Relaxed point defects in Ge2SiN4 (R-3)

Each is one defect in a periodic cell, named by the atoms that it adds and removes. Nearby atoms may have rearranged, and its site needn't be the most stable one. Unless it was free, the lattice is the bulk crystal's, which may come from another functional.

N in place of one Si atom (Ge24N49Si11, charge -3), loosely relaxed in r2SCAN:
84
Lattice="6.8386 3.9483 -6.0376 -6.8386 3.9483 -6.0376 0 7.8965 6.0376" pbc="T T T"
N -2.142 6.543 -9.826
N 2.246 6.722 -9.8
Ge -0.993 10.445 -8.351
Ge -1.629 5.635 -8.3
Ge 2.766 7.64 -8.251
Ge 1.077 5.327 -6.758
N -1.812 6.611 -6.767
Ge -2.751 8.206 -6.827
Ge 1.641 10.1 -6.824
N 2.276 6.739 -6.671
N -0.211 10.388 -6.662
Ge -5.154 6.333 -6.44
N -3.828 5.427 -5.579
Ge 5.616 6.519 -5.353
Ge -3.964 3.662 -5.271
N 0.007 5.289 -5.276
Si -1.937 5.547 -5.34
Si 2.719 7.645 -5.277
N 4.417 7.895 -5.333
Si -1.208 10.385 -5.263
Ge -1.594 13.506 -5.282
N -2.14 3.828 -5.205
N 4.616 4.968 -5.21
N -2.32 9.063 -5.247
N 2.086 9.24 -5.23
N -2.225 11.782 -5.248
N 0.233 13.325 -5.2
N -5.61 6.803 -4.417
N 2.352 3.998 -3.793
Si 4.055 4.21 -3.773
Ge 1.104 5.374 -3.807
N -1.961 6.472 -3.844
N 2.24 6.853 -3.833
N -4.787 7.837 -3.849
Ge -2.933 8.021 -3.796
N -0.276 10.325 -3.816
N 2.207 11.884 -3.772
Si 1.184 13.27 -3.767
Ge 1.559 10.16 -3.749
N 4.758 10.387 -3.692
N -4.618 10.878 -3.648
N 4.601 5.062 -2.382
N 0.203 13.244 -2.358
Si -1.127 2.453 -2.25
N -4.758 5.326 -2.283
Ge -1.627 5.567 -2.29
Ge 2.827 7.642 -2.277
N 4.637 7.942 -2.272
Si 5.231 9.548 -2.257
Ge -1.25 10.365 -2.259
N 2.184 1.468 -2.161
N -2.19 3.814 -2.239
N 0.226 5.426 -2.188
N -2.394 8.902 -2.227
N 2.076 9.334 -2.187
Si -4.097 11.701 -2.188
N -2.365 11.833 -2.209
N -0.184 2.37 -0.808
N 2.255 4.093 -0.778
Si 1.188 5.429 -0.768
N -2.158 6.51 -0.786
N 2.246 6.791 -0.752
Si -2.825 8.093 -0.772
Si 1.61 10.155 -0.754
N -0.111 10.272 -0.791
N 4.771 10.38 -0.82
N -4.612 10.816 -0.803
N 2.223 11.759 -0.763
N -4.52 7.886 -0.718
Ge -5.658 9.316 -0.745
Ge 4.031 12.076 -0.744
N 0.185 5.566 0.638
Ge -1.662 5.621 0.74
N -2.246 8.874 0.665
N 2.085 9.356 0.698
Ge 2.787 7.648 0.788
Ge -1.064 10.313 0.78
N -0.074 3.063 2.062
Ge 1.095 5.459 2.251
Ge -2.81 8.142 2.258
Ge 1.692 10.177 2.338
N -0.155 10.237 2.372
N 0.102 5.482 3.805
N -2.232 9.009 3.779

N in place of one Si atom (Ge24N49Si11, charge -5), loosely relaxed in r2SCAN:
84
Lattice="6.8386 3.9483 -6.0376 -6.8386 3.9483 -6.0376 0 7.8965 6.0376" pbc="T T T"
N -2.171 6.519 -9.827
N 2.252 6.7 -9.792
Ge -0.949 10.4 -8.585
Ge -1.648 5.637 -8.299
Ge 2.766 7.633 -8.249
Ge 1.619 10.1 -6.863
Ge 1.065 5.313 -6.766
N -1.852 6.586 -6.756
Ge -2.784 8.206 -6.837
N 2.245 6.738 -6.681
N -0.208 10.418 -6.743
N -3.873 5.431 -5.525
Ge -3.978 3.661 -5.26
N -0.001 5.272 -5.287
Si -1.949 5.533 -5.332
Si 2.761 7.625 -5.29
N 4.457 7.826 -5.332
N -2.204 9.043 -5.29
N 2.091 9.223 -5.261
Si -1.164 10.403 -5.33
Ge -1.609 13.501 -5.286
N -2.153 3.821 -5.192
N 4.413 4.915 -5.248
N -2.216 11.774 -5.247
N 0.228 13.344 -5.192
Ge 5.668 6.358 -5.048
N -5.539 7.043 -4.43
N -4.562 7.992 -3.952
N 2.277 3.948 -3.792
Si 3.981 4.177 -3.779
Ge 1.092 5.366 -3.81
N -1.917 6.446 -3.84
N 2.233 6.844 -3.847
Ge -2.769 8.058 -3.81
Ge 1.568 10.134 -3.768
N -0.265 10.352 -3.837
N 2.206 11.869 -3.793
Si 1.181 13.256 -3.765
N 4.727 10.351 -3.7
N -4.609 10.868 -3.639
N 4.514 5.021 -2.38
N 0.188 13.25 -2.365
N -4.756 5.319 -2.319
Ge -1.63 5.543 -2.276
Ge 2.88 7.625 -2.298
N 4.674 7.932 -2.302
Si 5.233 9.539 -2.252
Ge -1.225 10.387 -2.258
N -2.188 3.789 -2.228
N 0.222 5.451 -2.189
N -2.292 8.882 -2.207
N 2.027 9.285 -2.195
Si -4.099 11.685 -2.192
N -2.361 11.831 -2.201
N 2.179 1.45 -2.134
Si -1.138 2.411 -2.142
N 2.222 4.103 -0.803
Si 1.194 5.473 -0.775
N -2.206 6.469 -0.781
N 2.325 6.773 -0.769
N -4.52 7.89 -0.758
Si -2.816 8.075 -0.778
Si 1.578 10.116 -0.757
N -0.132 10.263 -0.761
N 4.68 10.323 -0.819
N -4.55 10.785 -0.791
N 2.158 11.719 -0.836
Ge 3.961 12.027 -0.753
N -0.214 2.318 -0.687
Ge -5.66 9.33 -0.739
Ge 1.641 2.422 -0.334
N 0.196 5.796 0.581
Ge -1.64 5.557 0.736
N -2.252 8.858 0.668
N 2.047 9.325 0.704
Ge 2.792 7.627 0.799
Ge -1.081 10.299 0.818
N 0.159 3.645 2.101
Ge 1.036 5.429 2.261
Ge -2.802 8.114 2.259
Ge 1.646 10.128 2.364
N -0.197 10.189 2.431
N -2.257 8.976 3.797
N 0.097 5.704 3.874

N in place of one Si atom (Ge24N49Si11, charge -7), loosely relaxed in r2SCAN:
84
Lattice="6.8386 3.9483 -6.0376 -6.8386 3.9483 -6.0376 0 7.8965 6.0376" pbc="T T T"
N -2.207 6.513 -9.842
N 2.221 6.733 -9.771
Ge -0.611 10.17 -8.81
Ge -1.685 5.654 -8.299
Ge 2.832 7.586 -8.221
Ge -2.785 8.273 -6.891
Ge 1.04 5.289 -6.76
N -1.895 6.61 -6.763
Ge 1.63 10.135 -6.849
N 2.178 6.746 -6.689
N -0.037 10.721 -6.451
N -3.901 5.442 -5.526
N 4.413 7.838 -5.439
Ge -4 3.667 -5.264
N 4.341 4.876 -5.292
N -0.037 5.28 -5.29
Si -1.992 5.553 -5.335
Si 2.728 7.636 -5.297
N -2.172 9.057 -5.305
Si -1.121 10.44 -5.259
Ge -1.609 13.494 -5.288
N -2.17 3.83 -5.183
N 2.071 9.216 -5.233
N -2.218 11.779 -5.18
N 0.23 13.444 -5.174
Ge 5.584 6.363 -5.092
N -5.605 7.039 -4.471
N 2.224 6.825 -3.861
N -4.607 7.976 -3.929
N 2.208 3.929 -3.829
Si 3.916 4.171 -3.804
Ge 1.04 5.372 -3.791
N -1.93 6.465 -3.847
Ge -2.798 8.075 -3.83
Ge 1.537 10.119 -3.752
N 2.186 11.868 -3.793
Si 1.167 13.269 -3.754
N -0.289 10.339 -3.73
N 4.747 10.323 -3.698
N -4.575 10.843 -3.629
N 4.436 5.034 -2.455
N 4.748 7.862 -2.359
N 0.161 13.254 -2.361
N -2.144 3.715 -2.267
Ge 2.973 7.595 -2.332
Si 5.25 9.462 -2.265
Ge -1.814 5.543 -2.247
N 0.148 5.467 -2.186
N -2.316 8.885 -2.208
N 2.025 9.248 -2.194
Ge -1.25 10.381 -2.197
Si -4.109 11.679 -2.181
N -2.372 11.836 -2.15
N 2.176 1.441 -2.142
Si -1.121 2.346 -2.147
N -4.219 5.4 -2.11
N 2.12 11.685 -0.864
N 2.208 4.143 -0.822
Si 1.181 5.53 -0.809
N 2.378 6.774 -0.798
N -4.466 7.904 -0.756
Si -2.782 8.079 -0.76
Si 1.563 10.073 -0.764
N 4.676 10.273 -0.839
N -4.577 10.776 -0.783
Ge 3.934 11.963 -0.78
N -0.225 2.251 -0.695
N -2.082 6.535 -0.712
Ge -5.678 9.272 -0.734
N -0.146 10.242 -0.716
Ge 1.614 2.481 -0.291
N 0.258 5.971 0.564
N -2.286 8.894 0.69
N 2.049 9.3 0.695
Ge -1.552 5.512 0.755
Ge 2.799 7.606 0.795
Ge -1.098 10.307 0.852
N 0.043 3.787 1.912
Ge 1.026 5.432 2.231
Ge -2.81 8.07 2.247
N -0.194 10.117 2.432
Ge 1.645 10.096 2.355
N -2.285 8.94 3.789
N 0.112 5.7 3.861

N in place of one Si atom (Ge24N49Si11, charge -2, atomic moments summing to 0.7 μB), loosely relaxed in r2SCAN:
84
Lattice="6.8386 3.9483 -6.0376 -6.8386 3.9483 -6.0376 0 7.8965 6.0376" pbc="T T T"
N -2.142 6.544 -9.824
N 2.255 6.717 -9.804
Ge -1.622 5.629 -8.307
Ge 2.777 7.635 -8.257
Ge -1.049 10.494 -8.294
Ge 1.078 5.338 -6.756
N -1.859 6.588 -6.77
Ge -2.744 8.208 -6.832
Ge 1.663 10.092 -6.836
N 2.292 6.739 -6.672
N -0.203 10.382 -6.671
N -3.924 5.451 -5.51
Ge -3.99 3.665 -5.278
N 0 5.303 -5.276
Si -1.935 5.555 -5.331
Ge 5.645 6.494 -5.341
Si 2.742 7.638 -5.277
N 4.452 7.879 -5.304
N -2.327 9.067 -5.252
Si -1.204 10.389 -5.262
N -2.22 11.785 -5.26
Ge -1.594 13.515 -5.283
N -2.167 3.847 -5.231
N 4.618 4.97 -5.217
N 2.115 9.241 -5.24
N 0.233 13.323 -5.199
N -5.616 6.892 -4.364
N 6.758 6.794 -3.872
N 2.362 4.006 -3.781
Si 4.068 4.216 -3.78
Ge 1.102 5.376 -3.806
N -1.982 6.474 -3.841
N 2.24 6.852 -3.837
Ge -2.925 8.035 -3.794
Ge 1.57 10.163 -3.764
N -0.268 10.319 -3.826
N 2.212 11.887 -3.77
Si 1.187 13.271 -3.765
N -4.818 7.855 -3.742
N 4.765 10.402 -3.693
N -4.605 10.863 -3.666
N 4.638 5.07 -2.389
N 0.207 13.256 -2.356
N -4.725 5.33 -2.296
Ge -1.629 5.571 -2.286
Ge 2.789 7.647 -2.278
N 4.601 7.963 -2.261
Si 5.208 9.569 -2.251
Ge -1.237 10.363 -2.264
Si -1.116 2.463 -2.25
N -2.181 3.816 -2.234
N 0.225 5.421 -2.185
N -2.396 8.908 -2.228
N 2.066 9.342 -2.194
Si -4.078 11.673 -2.209
N -2.357 11.827 -2.226
N -0.154 2.384 -0.803
N 2.261 4.072 -0.766
Si 1.183 5.406 -0.765
N -2.14 6.521 -0.78
N 2.237 6.774 -0.753
Si -2.82 8.1 -0.768
Si 1.606 10.165 -0.764
N -0.114 10.285 -0.792
N 4.766 10.394 -0.815
N -4.623 10.818 -0.82
N 2.219 11.767 -0.756
N -4.516 7.884 -0.72
Ge -5.66 9.308 -0.74
Ge 4.024 12.089 -0.749
Ge 1.726 2.322 -0.564
N 0.183 5.502 0.655
Ge -1.668 5.623 0.744
N -2.25 8.894 0.664
N 2.086 9.351 0.68
Ge 2.794 7.647 0.769
Ge -1.074 10.337 0.775
Ge 1.067 5.5 2.273
Ge -2.807 8.159 2.257
Ge 1.694 10.188 2.296
N -0.15 10.263 2.364
N 0.077 5.444 3.812
N -2.215 9.015 3.78
N 2.195 9.34 3.818

N in place of one Si atom (Ge24N49Si11, charge -4, atomic moments summing to 0.7 μB), loosely relaxed in r2SCAN:
84
Lattice="6.8386 3.9483 -6.0376 -6.8386 3.9483 -6.0376 0 7.8965 6.0376" pbc="T T T"
N -2.167 6.521 -9.82
N 2.254 6.7 -9.794
Ge -1.019 10.349 -8.502
Ge -1.637 5.64 -8.294
Ge 2.772 7.631 -8.252
Ge 1.616 10.094 -6.869
Ge 1.072 5.318 -6.76
N -1.851 6.588 -6.752
Ge -2.801 8.189 -6.811
N 2.262 6.739 -6.677
N -0.222 10.387 -6.732
N -3.872 5.411 -5.554
Ge -3.972 3.646 -5.265
N -0.003 5.285 -5.284
Si -1.951 5.534 -5.33
Si 2.747 7.634 -5.285
N 4.45 7.856 -5.316
N -2.249 9.055 -5.272
N 2.087 9.229 -5.264
Si -1.177 10.396 -5.314
Ge -1.602 13.504 -5.281
N -2.149 3.821 -5.182
N 4.503 4.928 -5.213
N -2.213 11.779 -5.246
N 0.232 13.335 -5.199
Ge 5.654 6.436 -5.11
N -5.502 7.036 -4.468
N -4.616 7.997 -3.918
N 2.29 3.962 -3.805
Si 3.991 4.178 -3.766
Ge 1.089 5.373 -3.808
N -1.951 6.452 -3.837
N 2.233 6.847 -3.844
Ge -2.795 8.067 -3.793
Ge 1.566 10.138 -3.769
N -0.268 10.339 -3.834
N 2.205 11.87 -3.787
Si 1.182 13.257 -3.766
N 4.73 10.363 -3.69
N -4.598 10.887 -3.644
N 4.476 5.014 -2.352
N 0.196 13.25 -2.361
N -4.734 5.326 -2.324
Ge -1.638 5.548 -2.277
Ge 2.859 7.629 -2.29
N 4.657 7.929 -2.275
Si 5.225 9.533 -2.251
Ge -1.222 10.387 -2.255
N 2.178 1.453 -2.157
Si -1.133 2.417 -2.161
N -2.183 3.793 -2.218
N 0.216 5.45 -2.186
N -2.315 8.896 -2.201
N 2.039 9.301 -2.195
Si -4.086 11.689 -2.189
N -2.356 11.835 -2.196
N 2.208 4.087 -0.792
Si 1.185 5.46 -0.771
N -2.19 6.486 -0.78
N 2.3 6.771 -0.762
N -4.525 7.882 -0.758
Si -2.823 8.082 -0.771
Si 1.592 10.134 -0.759
N -0.122 10.276 -0.763
N 4.722 10.346 -0.816
N -4.57 10.789 -0.801
N 2.188 11.736 -0.805
N -0.206 2.309 -0.702
Ge -5.659 9.32 -0.747
Ge 3.995 12.046 -0.736
Ge 1.67 2.367 -0.43
N 0.192 5.747 0.612
Ge -1.656 5.592 0.742
N -2.257 8.863 0.672
N 2.062 9.334 0.697
Ge 2.8 7.637 0.787
Ge -1.077 10.3 0.813
N 0.143 3.481 1.98
Ge 1.061 5.484 2.257
Ge -2.808 8.126 2.268
Ge 1.653 10.144 2.341
N -0.186 10.196 2.422
N 0.098 5.617 3.837
N -2.251 8.986 3.8

N in place of one Si atom (Ge24N49Si11, charge -6, atomic moments summing to 0.7 μB), loosely relaxed in r2SCAN:
84
Lattice="6.8386 3.9483 -6.0376 -6.8386 3.9483 -6.0376 0 7.8965 6.0376" pbc="T T T"
N -2.179 6.523 -9.837
N 2.226 6.732 -9.783
Ge -0.817 10.286 -8.656
Ge -1.667 5.651 -8.3
Ge 2.808 7.619 -8.23
Ge -2.799 8.239 -6.86
Ge 1.055 5.3 -6.765
N -1.873 6.606 -6.764
Ge 1.643 10.112 -6.839
N 2.204 6.75 -6.687
N -0.145 10.467 -6.643
N -3.878 5.445 -5.535
N 4.438 7.844 -5.392
Ge -3.981 3.677 -5.26
N 4.365 4.896 -5.27
N -0.022 5.279 -5.295
Si -1.97 5.546 -5.34
Si 2.748 7.637 -5.296
N -2.208 9.054 -5.293
Si -1.141 10.404 -5.3
Ge -1.609 13.495 -5.289
N -2.153 3.824 -5.19
N 2.098 9.233 -5.231
N -2.21 11.77 -5.228
N 0.231 13.369 -5.188
Ge 5.626 6.366 -5.06
N -5.564 7.019 -4.426
N -1.912 6.458 -3.851
N 2.228 6.839 -3.86
N -4.58 7.977 -3.938
N 2.232 3.933 -3.818
Si 3.936 4.175 -3.793
Ge 1.068 5.37 -3.81
Ge -2.785 8.063 -3.817
N -0.271 10.343 -3.79
N 2.197 11.872 -3.785
Si 1.176 13.266 -3.76
Ge 1.561 10.126 -3.744
N 4.736 10.341 -3.695
N -4.592 10.847 -3.634
N 4.424 5.042 -2.414
N 0.175 13.253 -2.365
N -2.159 3.751 -2.251
Ge -1.71 5.545 -2.271
Ge 2.932 7.597 -2.315
N 4.721 7.886 -2.332
Si 5.245 9.497 -2.26
N -4.414 5.397 -2.201
N 0.184 5.461 -2.199
N -2.314 8.894 -2.209
N 2.04 9.26 -2.188
Ge -1.234 10.385 -2.232
Si -4.102 11.69 -2.194
N -2.362 11.835 -2.186
N 2.18 1.449 -2.14
Si -1.125 2.377 -2.143
N 2.136 11.698 -0.853
N 2.203 4.126 -0.808
Si 1.177 5.502 -0.797
N -2.138 6.518 -0.758
N 2.339 6.776 -0.783
Si -2.808 8.085 -0.772
Si 1.575 10.088 -0.757
N 4.683 10.297 -0.831
N -4.559 10.796 -0.787
Ge 3.946 11.992 -0.764
N -0.223 2.285 -0.687
N -4.505 7.903 -0.744
Ge -5.66 9.326 -0.742
N -0.136 10.246 -0.741
Ge 1.617 2.465 -0.284
N 0.21 5.866 0.567
Ge -1.618 5.556 0.736
N -2.277 8.879 0.679
N 2.056 9.308 0.7
Ge 2.798 7.608 0.799
Ge -1.086 10.298 0.834
N 0.112 3.707 2.033
Ge 1.027 5.414 2.237
Ge -2.806 8.098 2.257
N -0.196 10.144 2.431
Ge 1.644 10.104 2.36
N -2.277 8.963 3.797
N 0.107 5.698 3.864

N in place of one Ge atom (Ge23N49Si12, charge +1), loosely relaxed in r2SCAN:
84
Lattice="6.8386 3.9483 -6.0376 -6.8386 3.9483 -6.0376 0 7.8965 6.0376" pbc="T T T"
N -2.068 6.645 -9.869
N 2.271 6.702 -9.815
N -0.098 10.62 -9.809
Ge -1.624 5.68 -8.326
Ge 2.733 7.63 -8.305
Ge -1.11 10.476 -8.321
Ge 1.142 5.307 -6.806
Ge -2.833 8.177 -6.803
Ge 1.659 10.169 -6.773
N -2.044 6.498 -6.726
N 2.262 6.793 -6.723
N -0.184 10.385 -6.691
N 5.366 6.452 -5.563
N 4.594 7.586 -5.423
Ge -4.075 3.714 -5.276
N -2.266 4.043 -5.273
N 4.668 5.228 -5.306
N 0.117 5.373 -5.283
Si -1.594 5.631 -5.297
Si 2.757 7.571 -5.286
N -2.282 9.083 -5.29
N 2.257 9.223 -5.267
Si -1.184 10.427 -5.288
N -2.22 11.814 -5.291
Ge -1.563 13.528 -5.3
N -4.886 5.367 -5.16
N 0.262 13.307 -5.214
N -1.999 6.472 -3.859
N 2.414 4.017 -3.832
Si 4.114 4.309 -3.787
Ge 1.176 5.383 -3.772
N 2.279 6.862 -3.824
N -4.55 7.822 -3.766
Ge -2.748 8.153 -3.765
Ge 1.596 10.141 -3.76
N -0.24 10.35 -3.846
N 2.24 11.865 -3.776
Si 1.198 13.243 -3.782
Si -5.286 6.257 -3.744
N 4.785 10.336 -3.736
N -4.578 10.793 -3.67
N -0.201 2.587 -3.616
N 0.214 13.287 -2.359
N -2.283 3.921 -2.251
N 4.573 5.062 -2.332
N -4.81 5.376 -2.33
Ge -1.593 5.626 -2.289
N 4.589 7.983 -2.286
Si 5.273 9.556 -2.27
Ge -1.186 10.458 -2.256
N -2.377 11.889 -2.294
Si -1.272 2.555 -2.249
N 0.238 5.43 -2.193
Ge 2.79 7.667 -2.241
N -2.207 8.915 -2.173
N 2 9.328 -2.161
Si -4.094 11.641 -2.242
N 2.157 3.975 -0.768
Si 1.184 5.395 -0.759
N 4.86 10.437 -0.84
N -4.56 10.819 -0.816
Ge 4.098 12.104 -0.806
N -2.135 6.473 -0.744
N 2.277 6.725 -0.745
N -4.444 7.907 -0.735
Si -2.733 8.116 -0.747
Ge -5.627 9.319 -0.749
Si 1.598 10.186 -0.728
N -0.109 10.501 -0.735
N 2.297 11.773 -0.738
Ge 1.443 2.274 -0.636
N -0.532 2.489 -0.609
N 0.245 5.447 0.674
Ge -1.567 5.53 0.736
N -2.199 8.946 0.674
N 2.036 9.335 0.715
Ge 2.79 7.627 0.788
Ge -1.146 10.479 0.795
Ge -2.772 8.117 2.21
Ge 1.171 5.326 2.268
Ge 1.649 10.22 2.3
N -2.23 9.035 3.717
N 0.139 5.38 3.79
N 2.008 9.282 3.856

N in place of one Ge atom (Ge23N49Si12, charge -1), loosely relaxed in r2SCAN:
84
Lattice="6.8386 3.9483 -6.0376 -6.8386 3.9483 -6.0376 0 7.8965 6.0376" pbc="T T T"
N -2.073 6.636 -9.858
N 2.267 6.703 -9.829
N 0.127 10.864 -9.541
Ge -1.649 5.647 -8.332
Ge 2.794 7.596 -8.31
Ge -1.077 10.521 -8.312
Ge 1.124 5.296 -6.827
Ge -2.78 8.187 -6.815
Ge 1.629 10.167 -6.819
N -2.019 6.485 -6.727
N 2.163 6.824 -6.748
N -0.194 10.402 -6.665
Ge -4.077 3.733 -5.285
N -2.259 4.018 -5.295
N 0.121 5.34 -5.289
Si -1.585 5.6 -5.3
Si 2.627 7.593 -5.304
N 4.415 7.613 -5.33
N -2.2 9.069 -5.298
N 2.163 9.241 -5.284
Si -1.168 10.444 -5.276
N -2.23 11.809 -5.273
Ge -1.589 13.536 -5.3
N 4.37 5.291 -5.234
N -4.847 5.389 -5.172
N 5.178 6.54 -5.233
N 0.247 13.319 -5.217
N -1.961 6.435 -3.853
N 2.381 3.975 -3.782
Si 4.079 4.294 -3.782
Ge 1.165 5.349 -3.764
N 2.186 6.888 -3.822
N -4.428 7.815 -3.795
Ge -2.666 8.143 -3.783
Ge 1.588 10.154 -3.771
N -0.236 10.367 -3.835
N 2.228 11.873 -3.798
Si 1.188 13.253 -3.79
N -0.202 2.505 -3.729
Si -5.205 6.274 -3.724
N 4.763 10.344 -3.728
N -4.596 10.715 -3.679
N 4.606 5.078 -2.352
N 0.194 13.276 -2.378
Si -1.148 2.488 -2.272
N -4.73 5.347 -2.332
Ge -1.586 5.57 -2.273
Ge -1.17 10.431 -2.257
Si -4.08 11.596 -2.286
N -2.357 11.838 -2.291
N -2.222 3.852 -2.243
N 0.245 5.412 -2.181
Ge 2.777 7.659 -2.243
N 4.579 8.005 -2.248
N -2.165 8.878 -2.17
N 2.014 9.336 -2.18
Si 5.251 9.592 -2.247
N -0.266 2.38 -0.895
N 2.239 3.983 -0.755
N -4.462 7.904 -0.77
Si -2.748 8.084 -0.762
N -0.095 10.459 -0.759
N 4.826 10.477 -0.816
N -4.537 10.812 -0.824
N 2.281 11.77 -0.762
Ge 4.083 12.177 -0.768
Ge 1.493 2.266 -0.714
Si 1.196 5.341 -0.748
N -2.148 6.437 -0.738
N 2.251 6.719 -0.747
Ge -5.633 9.337 -0.749
Si 1.614 10.181 -0.74
N 0.22 5.382 0.671
N -2.227 8.922 0.651
N 2.066 9.319 0.684
Ge -1.151 10.441 0.746
Ge -1.6 5.494 0.759
Ge 2.772 7.587 0.801
Ge -2.783 8.127 2.217
Ge 1.11 5.144 2.289
Ge 1.643 10.169 2.279
N -2.27 9.053 3.71
N 0.121 5.488 3.818
N 2.161 9.269 3.792

N in place of one Ge atom (Ge23N49Si12, charge -3), loosely relaxed in r2SCAN:
84
Lattice="6.8386 3.9483 -6.0376 -6.8386 3.9483 -6.0376 0 7.8965 6.0376" pbc="T T T"
N -2.164 6.538 -9.801
N 2.306 6.687 -9.812
Ge -1.661 5.62 -8.296
Ge 2.767 7.632 -8.307
N -1.296 10.687 -7.36
Ge -2.82 8.206 -6.885
Ge 1.609 10.242 -6.883
Ge 1.165 5.299 -6.818
N -2.065 6.468 -6.715
N 2.257 6.807 -6.731
N -0.051 11.06 -6.611
Si -1.26 10.534 -5.477
N 2.049 9.247 -5.362
Ge -4.053 3.678 -5.304
N -2.234 3.996 -5.289
N 0.123 5.371 -5.302
Si -1.589 5.598 -5.308
Si 2.754 7.666 -5.308
N 4.454 7.868 -5.286
N -2.165 9.041 -5.348
Ge -1.589 13.547 -5.26
N 4.552 4.964 -5.201
N -4.806 5.341 -5.228
Ge 5.667 6.456 -5.18
N 0.252 13.475 -5.177
N -2.28 11.868 -5.124
N 2.269 3.908 -3.943
N -1.977 6.426 -3.859
N 2.268 6.88 -3.86
N -0.283 10.384 -3.911
Si 3.98 4.179 -3.761
Ge 1.196 5.373 -3.79
Si -5.27 6.272 -3.839
N -4.454 7.809 -3.756
Ge -2.667 8.147 -3.816
Ge 1.536 10.109 -3.798
N 2.2 11.855 -3.816
Si 1.188 13.259 -3.775
N -0.248 2.463 -3.696
N 4.74 10.324 -3.663
N -4.573 10.718 -3.69
N 4.228 5.036 -2.405
N -4.852 5.359 -2.392
N 0.203 13.293 -2.354
Si -1.218 2.486 -2.268
N -2.24 3.878 -2.272
Ge -1.568 5.587 -2.277
Ge -1.167 10.433 -2.32
Si -4.085 11.564 -2.266
N 0.263 5.412 -2.201
Ge 2.994 7.499 -2.25
N -2.152 8.884 -2.204
N 2.084 9.242 -2.231
Si 5.308 9.509 -2.218
N -2.373 11.819 -2.221
N 4.778 7.89 -1.974
N -0.315 2.404 -0.838
Si 1.194 5.358 -0.75
N -2.116 6.492 -0.767
N -4.391 7.929 -0.764
Si -2.708 8.114 -0.78
Si 1.619 10.119 -0.815
N -0.095 10.422 -0.797
N 4.858 10.42 -0.822
N -4.558 10.761 -0.825
N 2.273 11.726 -0.825
Ge 1.517 2.249 -0.741
N 2.169 3.956 -0.684
N 2.279 6.697 -0.744
Ge -5.678 9.244 -0.732
Ge 4.083 12.08 -0.748
N 0.218 5.513 0.657
N -2.2 8.897 0.675
N 1.988 9.279 0.65
Ge -1.137 10.42 0.732
Ge -1.621 5.579 0.769
Ge 2.764 7.602 0.783
N 0.028 2.896 2.079
Ge 1.146 5.21 2.241
Ge -2.809 8.104 2.248
Ge 1.587 10.132 2.238
N -2.285 9.03 3.746
N 0.172 5.499 3.77
N 2.09 9.228 3.769

N in place of one Ge atom (Ge23N49Si12, charge -5), loosely relaxed in r2SCAN:
84
Lattice="6.8386 3.9483 -6.0376 -6.8386 3.9483 -6.0376 0 7.8965 6.0376" pbc="T T T"
N -2.161 6.53 -9.808
N 2.298 6.688 -9.843
Ge 2.798 7.652 -8.355
Ge -1.599 5.688 -8.267
N -1.975 8.792 -8.278
N -0.555 8.303 -8.113
Ge 0.631 9.401 -7.185
Ge 1.173 5.356 -6.817
N 2.325 6.802 -6.761
Ge -2.77 8.169 -6.76
Ge 0.896 12.563 -6.759
N -2.138 6.411 -6.643
N -0.137 10.906 -6.536
Ge -4.098 3.669 -5.373
N 1.759 9.084 -5.434
N 0.14 5.392 -5.28
Si -1.596 5.592 -5.252
Si 2.731 7.695 -5.319
N 4.442 7.958 -5.329
N -2.151 9.11 -5.294
Si -1.221 10.595 -5.301
Ge -1.611 13.557 -5.285
N -2.255 4.019 -5.209
N 4.646 5.021 -5.153
N -4.782 5.391 -5.221
N -2.33 11.88 -5.206
N 0.207 13.353 -5.189
Ge 5.696 6.579 -5.148
N 2.329 6.867 -3.852
Ge 1.479 10.151 -3.941
Ge 1.223 5.425 -3.768
Si -5.234 6.294 -3.812
N -1.949 6.488 -3.832
N -4.444 7.854 -3.805
Ge -2.668 8.203 -3.753
N -0.319 10.498 -3.829
N 2.206 11.871 -3.806
Si 1.181 13.262 -3.804
N -0.178 2.542 -3.67
N 2.426 4.029 -3.729
Si 4.164 4.216 -3.71
N 4.816 10.477 -3.692
N -4.605 10.781 -3.68
N -4.799 5.373 -2.401
N -2.211 3.925 -2.275
Ge 2.846 7.75 -2.283
N 4.548 8.051 -2.252
N 1.85 9.358 -2.271
Si 5.228 9.526 -2.263
N 0.227 13.235 -2.349
Si -1.173 2.553 -2.244
N 0.268 5.43 -2.196
Ge -1.57 5.651 -2.241
N -2.143 8.944 -2.167
Ge -1.193 10.507 -2.24
Si -4.103 11.597 -2.215
N -2.375 11.899 -2.239
N -0.272 2.507 -0.809
N -1.999 6.61 -0.754
N 2.238 6.783 -0.78
N -4.39 7.831 -0.769
Si -2.811 8.165 -0.76
Si 1.575 10.219 -0.815
N 4.835 10.465 -0.822
N -4.601 10.792 -0.849
Ge 1.563 2.293 -0.73
N 2.223 4.034 -0.741
Si 1.198 5.418 -0.744
N -0.118 10.536 -0.73
N 2.293 11.795 -0.741
Ge 4.115 12.139 -0.715
N 2.003 9.373 0.646
N 0.237 5.496 0.677
N -2.204 8.969 0.684
Ge -1.609 5.672 0.77
Ge 2.712 7.644 0.779
Ge -1.146 10.468 0.791
N 0.052 2.919 2.138
Ge -2.812 8.189 2.242
Ge 1.13 5.242 2.306
Ge 1.673 10.229 2.262
N 0.115 5.449 3.809
N -2.25 9.093 3.771
N 2.111 9.294 3.771
